Relaxed structures: Cmcm BaZnOS(110) on I4/mmm Ba4As2O(110)

3 cells of BaZnOS(110) on 2 of Ba4As2O(110), with [1-12] along [1-1-1]; the film is strained by +3.6% and −1.5% in the plane and −0.2% along its normal. The learned potential PET-MAD placed the film on the substrate, for up to three pairs of terminations. DFT then relaxed up to 6 Å on each side of the interface, with the rest of the substrate held and the rest of the film rigid, and the same atoms of each slab alone.

The interface (28 As, 86 Ba, 44 O, 30 S and 30 Zn atoms), relaxed in r2SCAN+rVV10:
218
Lattice="3.6318 8.6211 0 -10.8953 8.6211 0 0 0 57.6" pbc="T T F"
Ba -5.877 8.48 7.022
Ba 1.386 8.48 7.022
O -3.927 8.258 8.425
O 3.336 8.258 8.425
Ba 0.071 3.027 8.831
Ba -3.526 5.648 8.77
As -7.136 6.152 8.827
As 0.127 6.152 8.827
As -7.031 10.963 8.81
As 0.232 10.963 8.81
Ba -3.561 11.648 8.831
Ba -7.158 14.269 8.77
Ba -8.937 8.591 10.038
Ba -1.674 8.591 10.038
Ba -5.273 8.596 10.575
Ba 1.99 8.596 10.575
O -7.313 8.448 12.121
O -0.049 8.448 12.121
As 0.088 2.339 12.188
Ba -3.676 3.023 12.21
Ba -0.054 5.652 12.249
As -3.571 6.251 12.244
As -3.544 10.96 12.188
Ba -7.308 11.644 12.21
Ba -3.686 14.273 12.249
As -7.203 14.872 12.244
Ba -9.079 8.621 13.978
Ba -5.448 8.621 13.978
Ba -1.816 8.621 13.978
Ba 1.816 8.621 13.978
O 0 0 15.794
Ba 0 3.02 15.794
Ba -3.632 5.601 15.794
As -7.263 6.28 15.794
As 0 6.28 15.794
O -3.632 8.621 15.794
As -7.263 10.962 15.794
As 0 10.962 15.794
Ba -3.632 11.641 15.794
Ba -7.263 14.223 15.794
Ba -9.079 8.621 17.61
Ba -5.448 8.621 17.61
Ba -1.816 8.621 17.61
Ba 1.816 8.621 17.61
As 0 2.341 19.426
Ba -3.632 3.02 19.426
Ba 0 5.601 19.426
As -3.632 6.28 19.426
O -7.263 8.621 19.426
O 0 8.621 19.426
As -3.632 10.962 19.426
Ba -7.263 11.641 19.426
Ba -3.632 14.223 19.426
As -7.263 14.901 19.426
Ba -9.079 8.621 21.242
Ba -5.448 8.621 21.242
Ba -1.816 8.621 21.242
Ba 1.816 8.621 21.242
O 0 0 23.057
Ba 0 3.02 23.057
Ba -3.632 5.601 23.057
As -7.263 6.28 23.057
As 0 6.28 23.057
O -3.632 8.621 23.057
As -7.263 10.962 23.057
As 0 10.962 23.057
Ba -3.632 11.641 23.057
Ba -7.263 14.223 23.057
Ba -9.079 8.621 24.873
Ba -5.448 8.621 24.873
Ba -1.816 8.621 24.873
Ba 1.816 8.621 24.873
As 0.046 2.297 26.441
Ba -0.154 5.61 26.39
As -7.132 14.845 26.543
Ba -3.713 3.069 26.636
As -3.628 6.294 26.635
Ba -7.346 11.581 26.631
Ba -3.689 14.125 26.593
O -0.02 8.209 26.698
As -3.622 10.93 26.696
O -7.192 8.848 26.834
Ba 1.867 8.204 28.444
Ba -5.202 8.538 28.415
Ba -8.999 8.356 28.605
Ba -1.607 8.525 28.826
Ba -0.178 2.973 29.587
As 0.1 11.049 29.784
O -0.105 0.424 30.086
As -7.118 6.26 30.227
Ba -3.441 11.661 30.21
O -3.465 9.034 30.503
As 0.058 6.173 30.558
Ba -3.2 5.46 30.661
As -7.724 10.887 30.902
Ba -7.618 14.234 31.236
Zn -9.739 9.488 31.511
Ba -5.695 8.572 31.901
Ba 1.669 9.289 32.151
Zn -4.873 15.315 32.271
O -0.221 2.405 32.402
Zn -0.254 4.403 32.407
Zn -2.813 9.429 32.363
O -6.464 16.511 32.601
O -4.344 10.791 32.727
Zn -6.158 11.677 32.826
O -5.768 13.602 32.928
O -2.128 4.897 33.072
O -3.435 7.755 33.204
Zn -3.496 5.986 33.759
S -1.197 10.329 33.843
S 1.361 4.836 34.048
S -7.215 7.439 34.159
Ba -3.472 12.774 34.295
Ba -0.739 7.167 34.381
Ba -9.361 10.101 34.407
Ba -2.095 3.212 35.12
Ba -6.869 14.794 35.052
S 1.901 8.616 35.346
Ba -4.526 8.967 35.294
S -6.592 11.387 35.324
S -4.36 5.469 35.672
Zn 0.746 4.472 36.248
Zn -1.682 10.187 36.191
Zn -7.778 7.292 36.343
O 0.236 2.574 36.629
O -0.977 5.438 36.552
O -2.171 8.266 36.621
O -3.383 11.141 36.596
O -9.425 8.332 36.685
O -4.631 14.014 36.705
Zn -0.264 0.632 36.987
Zn -2.652 6.363 37.008
Zn -5.117 12.111 36.979
S -6.175 8.069 37.789
S -0.122 10.943 37.789
S -8.596 13.816 37.789
Ba -5.908 4.752 38.112
Ba 0.145 7.625 38.112
Ba -8.329 10.499 38.112
Ba -1.044 3.665 38.916
Ba -3.466 9.412 38.916
Ba -5.887 15.16 38.916
S -3.197 6.094 39.238
S 2.856 8.968 39.238
S -5.618 11.842 39.238
Zn 1.758 4.939 40.024
Zn -6.716 7.813 40.024
Zn -0.663 10.687 40.024
O -7.195 5.893 40.391
O 0.07 5.894 40.389
O -8.404 8.768 40.389
O -1.142 8.766 40.391
O -9.616 11.64 40.391
O -2.351 11.641 40.389
Zn -1.621 6.846 40.757
Zn -10.095 9.72 40.757
Zn -4.042 12.594 40.757
S -2.716 2.814 41.542
S -5.137 8.562 41.542
S -7.558 14.309 41.542
Ba -4.87 5.245 41.865
Ba 1.183 8.118 41.865
Ba -7.291 10.992 41.865
Ba -0.006 4.158 42.669
Ba -8.48 7.032 42.669
Ba -2.427 9.905 42.669
S 0.262 0.84 42.991
S -2.159 6.587 42.991
S -4.58 12.335 42.991
Zn -5.678 8.306 43.777
Zn 0.375 11.179 43.777
Zn -8.099 14.053 43.777
O -6.157 6.386 44.144
O 1.108 6.387 44.142
O -7.366 9.261 44.142
O -0.104 9.259 44.144
O -8.578 12.133 44.144
O -1.313 12.134 44.142
Zn -0.582 7.339 44.51
Zn -9.057 10.213 44.51
Zn -3.004 13.087 44.51
S -1.645 3.304 45.272
S -4.067 9.052 45.272
S -6.488 14.799 45.272
Ba -3.821 5.726 45.623
Ba 2.232 8.6 45.623
Ba -6.242 11.474 45.623
Ba 1.04 4.658 46.396
Ba -7.434 7.532 46.396
Ba -1.381 10.405 46.396
S -1.092 7.112 46.772
S -9.566 9.985 46.772
S -3.513 12.859 46.772
Zn -2.14 3.08 47.52
Zn -4.562 8.827 47.52
Zn -6.983 14.575 47.52
O -3.888 3.974 47.814
O 2.166 6.847 47.814
O -5.086 6.908 47.847
O -6.309 9.721 47.814
O 0.967 9.782 47.847
O -7.507 12.655 47.847
Zn -5.519 4.993 48.314
Zn 0.534 7.866 48.314
Zn -7.94 10.74 48.314
Ba -0.231 0.567 49.347
S -0.791 3.737 49.269
Ba -2.652 6.315 49.347
S -3.212 9.484 49.269
Ba -5.074 12.062 49.347
S -5.633 15.231 49.269
Ba 1.987 5.097 49.994
Ba -6.487 7.971 49.994
Ba -0.434 10.845 49.994
S -5.691 4.902 50.572
S 0.362 7.775 50.572
S -8.113 10.649 50.572

The slab of I4/mmm Ba4As2O(110) alone (28 As, 56 Ba and 14 O atoms), relaxed in r2SCAN+rVV10:
98
Lattice="3.6318 8.6211 0 -10.8953 8.6211 0 0 0 38.4" pbc="T T F"
Ba -5.877 8.48 6.798
Ba 1.386 8.48 6.798
O -3.927 8.258 8.2
O 3.336 8.258 8.2
Ba -3.526 5.648 8.546
Ba -7.158 14.269 8.546
Ba 0.071 3.027 8.607
As -7.136 6.152 8.603
As 0.127 6.152 8.603
As -7.031 10.963 8.586
As 0.232 10.963 8.586
Ba -3.561 11.648 8.607
Ba -8.937 8.591 9.814
Ba -1.674 8.591 9.814
Ba -5.273 8.596 10.351
Ba 1.99 8.596 10.351
O -7.313 8.448 11.896
O -0.049 8.448 11.896
As 0.088 2.339 11.964
Ba -3.676 3.023 11.986
Ba -0.054 5.652 12.024
As -3.571 6.251 12.02
As -3.544 10.96 11.964
Ba -7.308 11.644 11.986
Ba -3.686 14.273 12.024
As -7.203 14.872 12.02
Ba -9.079 8.621 13.754
Ba -5.448 8.621 13.754
Ba -1.816 8.621 13.754
Ba 1.816 8.621 13.754
O 0 0 15.569
Ba 0 3.02 15.569
Ba -3.632 5.601 15.569
As -7.263 6.28 15.569
As 0 6.28 15.569
O -3.632 8.621 15.569
As -7.263 10.962 15.569
As 0 10.962 15.569
Ba -3.632 11.641 15.569
Ba -7.263 14.223 15.569
Ba -9.079 8.621 17.385
Ba -5.448 8.621 17.385
Ba -1.816 8.621 17.385
Ba 1.816 8.621 17.385
As 0 2.341 19.201
Ba -3.632 3.02 19.201
Ba 0 5.601 19.201
As -3.632 6.28 19.201
O -7.263 8.621 19.201
O 0 8.621 19.201
As -3.632 10.962 19.201
Ba -7.263 11.641 19.201
Ba -3.632 14.223 19.201
As -7.263 14.901 19.201
Ba -9.079 8.621 21.017
Ba -5.448 8.621 21.017
Ba -1.816 8.621 21.017
Ba 1.816 8.621 21.017
O 0 0 22.833
Ba 0 3.02 22.833
Ba -3.632 5.601 22.833
As -7.263 6.28 22.833
As 0 6.28 22.833
O -3.632 8.621 22.833
As -7.263 10.962 22.833
As 0 10.962 22.833
Ba -3.632 11.641 22.833
Ba -7.263 14.223 22.833
Ba -9.079 8.621 24.649
Ba -5.448 8.621 24.649
Ba -1.816 8.621 24.649
Ba 1.816 8.621 24.649
As 0.095 2.345 26.424
Ba -3.703 2.995 26.408
Ba -0.08 5.669 26.375
As -3.561 6.246 26.386
As -3.537 10.966 26.424
Ba -7.335 11.616 26.408
Ba -3.712 14.29 26.375
As -7.193 14.867 26.386
O -7.319 8.476 26.515
O -0.056 8.476 26.515
Ba -5.277 8.596 28.051
Ba 1.987 8.596 28.051
Ba -8.929 8.585 28.629
Ba -1.666 8.585 28.629
Ba 0.035 3.016 29.736
Ba -3.596 11.638 29.736
Ba -3.582 5.638 29.795
As -7.086 6.156 29.818
As 0.177 6.156 29.818
As -7.002 10.973 29.832
As 0.262 10.973 29.832
Ba -7.213 14.259 29.795
O -3.899 8.312 30.194
O 3.365 8.312 30.194
Ba -5.828 8.505 31.609
Ba 1.436 8.505 31.609

The strained slab of Cmcm BaZnOS(110) alone (30 Ba, 30 O, 30 S and 30 Zn atoms), relaxed in r2SCAN+rVV10:
120
Lattice="3.6318 8.6211 0 -10.8953 8.6211 0 0 0 30.72" pbc="T T F"
Zn -0.428 3.929 6.507
Zn -2.849 9.677 6.508
Zn -5.271 15.424 6.508
O -1.905 5.007 6.838
O -4.326 10.754 6.838
O -6.748 16.501 6.84
O -0.651 2.112 6.862
O -3.073 7.86 6.864
O -5.494 13.607 6.863
Zn -3.421 6.049 7.095
Zn 2.631 8.923 7.095
Zn -5.843 11.796 7.095
S 1.386 4.709 7.588
S -7.088 7.582 7.588
S -1.034 10.456 7.588
Ba -0.755 7.169 8.008
Ba -9.229 10.042 8.008
Ba -3.176 12.916 8.008
Ba -2.181 3.155 8.863
Ba -4.603 8.902 8.863
Ba -7.024 14.649 8.863
S -4.269 5.624 9.167
S 1.783 8.498 9.167
S -6.691 11.371 9.167
Zn 0.725 4.427 9.845
Zn -7.749 7.3 9.845
Zn -1.696 10.174 9.845
O 0.276 2.531 10.284
O -0.934 5.428 10.255
O -9.408 8.302 10.256
O -2.145 8.278 10.284
O -3.355 11.176 10.256
O -4.566 14.026 10.284
Zn -0.204 0.628 10.633
Zn -2.625 6.375 10.633
Zn -5.046 12.122 10.633
S -6.173 8.062 11.428
S -0.12 10.936 11.428
S -8.595 13.81 11.428
Ba -5.906 4.745 11.751
Ba 0.147 7.619 11.751
Ba -8.328 10.492 11.751
Ba -1.043 3.658 12.555
Ba -3.464 9.406 12.555
Ba -5.885 15.153 12.555
S -3.195 6.088 12.877
S 2.858 8.961 12.877
S -5.617 11.835 12.877
Zn 1.759 4.933 13.663
Zn -6.715 7.806 13.663
Zn -0.662 10.68 13.663
O -7.193 5.886 14.03
O 0.072 5.887 14.028
O -8.403 8.761 14.028
O -1.14 8.76 14.03
O -9.615 11.633 14.03
O -2.35 11.635 14.028
Zn -1.619 6.84 14.396
Zn -10.093 9.713 14.396
Zn -4.04 12.587 14.396
S -2.714 2.808 15.181
S -5.135 8.555 15.181
S -7.556 14.303 15.181
Ba -4.868 5.238 15.504
Ba 1.185 8.112 15.504
Ba -7.289 10.985 15.504
Ba -0.004 4.151 16.308
Ba -8.479 7.025 16.308
Ba -2.426 9.899 16.308
S 0.264 0.833 16.63
S -2.157 6.58 16.63
S -4.578 12.328 16.63
Zn -5.676 8.299 17.416
Zn 0.377 11.173 17.416
Zn -8.098 14.046 17.416
O -6.155 6.379 17.783
O 1.11 6.38 17.781
O -7.364 9.254 17.781
O -0.102 9.252 17.783
O -8.576 12.126 17.783
O -1.312 12.128 17.781
Zn -0.581 7.333 18.149
Zn -9.055 10.206 18.149
Zn -3.002 13.08 18.149
S -1.644 3.298 18.91
S -4.065 9.045 18.91
S -6.486 14.793 18.91
Ba -3.82 5.72 19.262
Ba 2.233 8.593 19.262
Ba -6.241 11.467 19.262
Ba 1.042 4.651 20.035
Ba -7.432 7.525 20.035
Ba -1.379 10.398 20.035
S -1.09 7.105 20.411
S -9.564 9.979 20.411
S -3.511 12.852 20.411
Zn -2.139 3.073 21.159
Zn -4.56 8.821 21.159
Zn -6.981 14.568 21.159
O -3.886 3.967 21.453
O 2.167 6.841 21.453
O -5.084 6.901 21.486
O -6.307 9.714 21.453
O 0.969 9.775 21.486
O -7.506 12.649 21.486
Zn -5.517 4.986 21.953
Zn 0.536 7.86 21.953
Zn -7.939 10.733 21.953
S -0.789 3.73 22.907
S -3.21 9.477 22.907
S -5.631 15.225 22.907
Ba -0.229 0.561 22.986
Ba -2.651 6.308 22.986
Ba -5.072 12.056 22.986
Ba 1.989 5.091 23.633
Ba -6.485 7.964 23.633
Ba -0.432 10.838 23.633
S -5.69 4.895 24.211
S 0.363 7.769 24.211
S -8.111 10.642 24.211

The interface (28 As, 86 Ba, 44 O, 30 S and 30 Zn atoms), relaxed in r2SCAN+rVV10:
218
Lattice="3.6318 8.6211 0 -10.8953 8.6211 0 0 0 57.6" pbc="T T F"
Ba -5.877 8.48 6.976
Ba 1.386 8.48 6.976
O -3.927 8.258 8.378
O 3.336 8.258 8.378
Ba -3.526 5.648 8.724
Ba -7.158 14.269 8.724
Ba 0.071 3.027 8.785
As -7.136 6.152 8.781
As 0.127 6.152 8.781
As -7.031 10.963 8.764
As 0.232 10.963 8.764
Ba -3.561 11.648 8.785
Ba -8.937 8.591 9.992
Ba -1.674 8.591 9.992
Ba -5.273 8.596 10.529
Ba 1.99 8.596 10.529
As 0.088 2.339 12.142
O -7.313 8.448 12.075
O -0.049 8.448 12.075
As -3.544 10.96 12.142
Ba -3.676 3.023 12.164
Ba -0.054 5.652 12.202
As -3.571 6.251 12.198
Ba -7.308 11.644 12.164
Ba -3.686 14.273 12.202
As -7.203 14.872 12.198
Ba -9.079 8.621 13.932
Ba -5.448 8.621 13.932
Ba -1.816 8.621 13.932
Ba 1.816 8.621 13.932
O 0 0 15.748
Ba 0 3.02 15.748
Ba -3.632 5.601 15.748
As -7.263 6.28 15.748
As 0 6.28 15.748
O -3.632 8.621 15.748
As -7.263 10.962 15.748
As 0 10.962 15.748
Ba -3.632 11.641 15.748
Ba -7.263 14.223 15.748
Ba -9.079 8.621 17.564
Ba -5.448 8.621 17.564
Ba -1.816 8.621 17.564
Ba 1.816 8.621 17.564
As 0 2.341 19.38
Ba -3.632 3.02 19.38
Ba 0 5.601 19.38
As -3.632 6.28 19.38
O -7.263 8.621 19.38
O 0 8.621 19.38
As -3.632 10.962 19.38
Ba -7.263 11.641 19.38
Ba -3.632 14.223 19.38
As -7.263 14.901 19.38
Ba -9.079 8.621 21.195
Ba -5.448 8.621 21.195
Ba -1.816 8.621 21.195
Ba 1.816 8.621 21.195
O 0 0 23.011
Ba 0 3.02 23.011
Ba -3.632 5.601 23.011
As -7.263 6.28 23.011
As 0 6.28 23.011
O -3.632 8.621 23.011
As -7.263 10.962 23.011
As 0 10.962 23.011
Ba -3.632 11.641 23.011
Ba -7.263 14.223 23.011
Ba -9.079 8.621 24.827
Ba -5.448 8.621 24.827
Ba -1.816 8.621 24.827
Ba 1.816 8.621 24.827
Ba -3.652 3.024 26.399
Ba -7.402 11.631 26.38
As 0.062 2.399 26.528
Ba 0.121 5.703 26.509
As -3.632 6.284 26.465
As -3.636 10.904 26.524
Ba -3.808 14.112 26.571
As -7.141 14.938 26.642
O 0.044 8.367 26.654
O -7.41 9.05 26.762
Ba -5.399 8.615 28.281
Ba 2.045 8.64 28.403
Ba -1.596 8.353 28.726
Ba -8.95 8.705 28.833
As -0.029 11.113 29.568
Ba -3.894 5.618 29.67
Ba -3.385 11.204 29.802
Ba -0.218 3.304 29.877
As -7.156 5.909 29.858
O -3.809 8.134 30.035
As 0.529 6.427 30.177
O 0.001 0.809 30.506
Ba -7.019 14.121 30.556
As -6.76 10.927 31.071
Ba 1.208 9.639 31.896
Ba -5.593 8.043 32.056
Ba -9.502 9.617 32.773
Ba -0.943 6.647 33.01
S -2.916 9.35 32.959
Ba -3.56 12.687 33.036
S -0.802 3.429 33.097
S -5.699 15.044 33.192
Zn -6.797 10.94 33.624
O -5.908 6.155 34.086
Zn -4.346 5.116 34.327
O 0.233 8.934 34.293
O -7.055 8.993 34.293
Zn 0.865 4.1 34.546
Zn 1.809 7.835 34.458
O -8.397 11.698 34.479
O 1.168 6.087 34.561
Zn -7.662 7.152 34.586
Zn -1.504 9.975 34.571
O -1.184 11.939 34.568
S -5.166 11.594 35.422
S -0.163 0.177 35.515
S -2.669 5.941 35.518
Ba -4.808 8.429 35.743
Ba -7.265 13.952 35.705
Ba -2.383 2.586 35.782
Ba -8.375 10.117 36.561
Ba -0.037 7.16 36.787
Ba -2.476 12.882 36.758
S 0.31 3.896 36.925
S -8.105 6.776 36.867
S -2.067 9.651 36.888
Zn -3.241 5.592 37.749
Zn 2.848 8.466 37.74
Zn -5.636 11.353 37.702
O -3.696 3.69 38.105
O -4.901 6.539 38.131
O 2.348 6.57 38.11
O -6.047 9.43 38.084
O 1.157 9.424 38.098
O -7.297 12.314 38.124
Zn 1.889 4.638 38.449
Zn -6.585 7.512 38.449
Zn -0.532 10.385 38.449
S -1.627 6.354 39.235
S -10.101 9.227 39.235
S -4.048 12.101 39.235
Ba -1.36 3.036 39.558
Ba -3.781 8.784 39.558
Ba -6.202 14.531 39.558
Ba -4.971 4.823 40.361
Ba 1.082 7.697 40.361
Ba -7.392 10.57 40.361
S 1.351 4.379 40.683
S -7.123 7.253 40.683
S -1.07 10.126 40.683
Zn -2.168 6.098 41.469
Zn -10.643 8.971 41.469
Zn -4.59 11.845 41.469
O -1.435 1.305 41.835
O -2.647 4.177 41.836
O -3.856 7.052 41.835
O -5.068 9.925 41.836
O -6.277 12.8 41.835
O -7.489 15.672 41.836
Zn -5.547 8.005 42.202
Zn 0.506 10.879 42.202
Zn -7.968 13.752 42.202
S -0.589 6.846 42.988
S -9.063 9.72 42.988
S -3.01 12.594 42.988
Ba -0.322 3.529 43.311
Ba -2.743 9.277 43.311
Ba -5.164 15.024 43.311
Ba -3.932 5.316 44.114
Ba 2.121 8.19 44.114
Ba -6.354 11.063 44.114
S -6.085 7.745 44.436
S -0.032 10.619 44.436
S -8.506 13.493 44.436
Zn -1.13 6.59 45.222
Zn -9.604 9.464 45.222
Zn -3.551 12.338 45.222
O -0.397 1.798 45.587
O -1.609 4.67 45.589
O -2.818 7.545 45.587
O -4.03 10.418 45.589
O -5.239 13.293 45.587
O -6.451 16.165 45.589
Zn -2.07 2.768 45.92
Zn -4.491 8.516 45.92
Zn -6.913 14.263 45.92
S -5.604 4.445 46.765
S 0.449 7.318 46.765
S -8.025 10.192 46.765
Ba 0.787 4.037 46.888
Ba -7.687 6.91 46.888
Ba -1.634 9.784 46.888
Ba -2.9 5.808 48.064
Ba 3.153 8.682 48.064
Ba -5.321 11.555 48.064
S -2.682 2.461 48.166
S -5.103 8.209 48.166
S -7.524 13.956 48.166
Zn -0.072 7.07 49.127
Zn -8.546 9.944 49.127
Zn -2.493 12.818 49.127
O 0.674 2.411 49.249
O -0.476 5.098 49.212
O -8.95 7.971 49.212
O -1.747 8.159 49.249
O -2.897 10.845 49.212
O -4.168 13.906 49.249
Zn -0.98 3.287 49.297
Zn -3.402 9.034 49.297
Zn -5.823 14.781 49.297
Ba 1.743 4.456 50.625
S -4.597 4.878 50.633
Ba -6.732 7.33 50.625
S 1.456 7.751 50.633
Ba -0.679 10.203 50.625
S -7.019 10.625 50.633

The strained slab of Cmcm BaZnOS(110) alone (30 Ba, 30 O, 30 S and 30 Zn atoms), relaxed in r2SCAN+rVV10:
120
Lattice="3.6318 8.6211 0 -10.8953 8.6211 0 0 0 30.72" pbc="T T F"
S -0.672 3.491 6.555
Ba -0.953 6.785 6.573
S -3.093 9.238 6.555
Ba -9.427 9.659 6.573
Ba -3.374 12.533 6.573
S -5.514 14.986 6.555
Zn -4.293 5.087 7.902
Zn 1.76 7.96 7.902
Zn -6.714 10.834 7.902
O -5.957 5.952 7.956
O 1.241 6.151 7.993
O 0.096 8.825 7.956
O -7.233 9.024 7.993
O -8.378 11.699 7.956
O -1.18 11.898 7.993
Zn 0.857 4.178 8.064
Zn -7.617 7.051 8.064
Zn -1.564 9.925 8.064
S -0.165 0.161 9.021
S -2.586 5.909 9.021
S -5.008 11.656 9.021
Ba -2.375 2.565 9.133
Ba -4.796 8.312 9.133
Ba -7.217 14.06 9.132
Ba -0.01 7.203 10.309
Ba -8.484 10.077 10.309
Ba -2.431 12.95 10.309
S 0.329 3.925 10.427
S -8.145 6.798 10.427
S -2.092 9.672 10.428
Zn -3.207 5.596 11.272
Zn 2.846 8.47 11.272
Zn -5.628 11.343 11.272
O -3.669 3.7 11.622
O -4.886 6.542 11.627
O 2.384 6.574 11.622
O -6.09 9.448 11.622
O 1.167 9.416 11.627
O -7.307 12.289 11.627
Zn 1.899 4.649 11.972
Zn -6.575 7.523 11.972
Zn -0.522 10.396 11.972
S -1.617 6.364 12.758
S -10.091 9.238 12.758
S -4.038 12.112 12.758
Ba -1.35 3.047 13.081
Ba -3.771 8.794 13.081
Ba -6.192 14.542 13.081
Ba -4.96 4.834 13.884
Ba 1.093 7.708 13.884
Ba -7.382 10.581 13.884
S 1.361 4.39 14.207
S -7.113 7.263 14.207
S -1.06 10.137 14.207
Zn -2.158 6.108 14.992
Zn -10.632 8.982 14.992
Zn -4.579 11.856 14.992
O -1.425 1.316 15.358
O -2.637 4.188 15.359
O -3.846 7.063 15.358
O -5.058 9.935 15.359
O -6.267 12.811 15.358
O -7.479 15.683 15.359
Zn -5.537 8.016 15.725
Zn 0.516 10.889 15.725
Zn -7.958 13.763 15.725
S -0.579 6.857 16.511
S -9.053 9.731 16.511
S -3 12.605 16.511
Ba -0.312 3.54 16.834
Ba -2.733 9.287 16.834
Ba -5.154 15.035 16.834
Ba -3.922 5.327 17.637
Ba 2.131 8.201 17.637
Ba -6.343 11.074 17.637
S -6.075 7.756 17.959
S -0.022 10.63 17.959
S -8.496 13.504 17.959
Zn -1.12 6.601 18.745
Zn -9.594 9.475 18.745
Zn -3.541 12.349 18.745
O -0.387 1.809 19.111
O -1.599 4.681 19.112
O -2.808 7.556 19.111
O -4.02 10.428 19.112
O -5.229 13.303 19.111
O -6.441 16.176 19.112
Zn -2.06 2.779 19.443
Zn -4.481 8.526 19.443
Zn -6.902 14.274 19.443
S -5.594 4.455 20.288
S 0.459 7.329 20.288
S -8.015 10.203 20.288
Ba 0.797 4.047 20.412
Ba -7.677 6.921 20.412
Ba -1.624 9.795 20.412
Ba -2.89 5.819 21.587
Ba 3.163 8.692 21.587
Ba -5.311 11.566 21.587
S -2.672 2.472 21.689
S -5.093 8.219 21.689
S -7.514 13.967 21.689
Zn -0.062 7.081 22.65
Zn -8.536 9.955 22.65
Zn -2.483 12.829 22.65
O -0.466 5.108 22.735
O -8.94 7.982 22.735
O -2.887 10.856 22.735
O 0.685 2.422 22.773
Zn -0.97 3.297 22.82
O -1.737 8.17 22.773
Zn -3.391 9.045 22.82
O -4.158 13.917 22.773
Zn -5.813 14.792 22.82
Ba 1.753 4.467 24.148
Ba -6.721 7.34 24.148
Ba -0.668 10.214 24.148
S -4.587 4.888 24.156
S 1.466 7.762 24.156
S -7.008 10.636 24.156
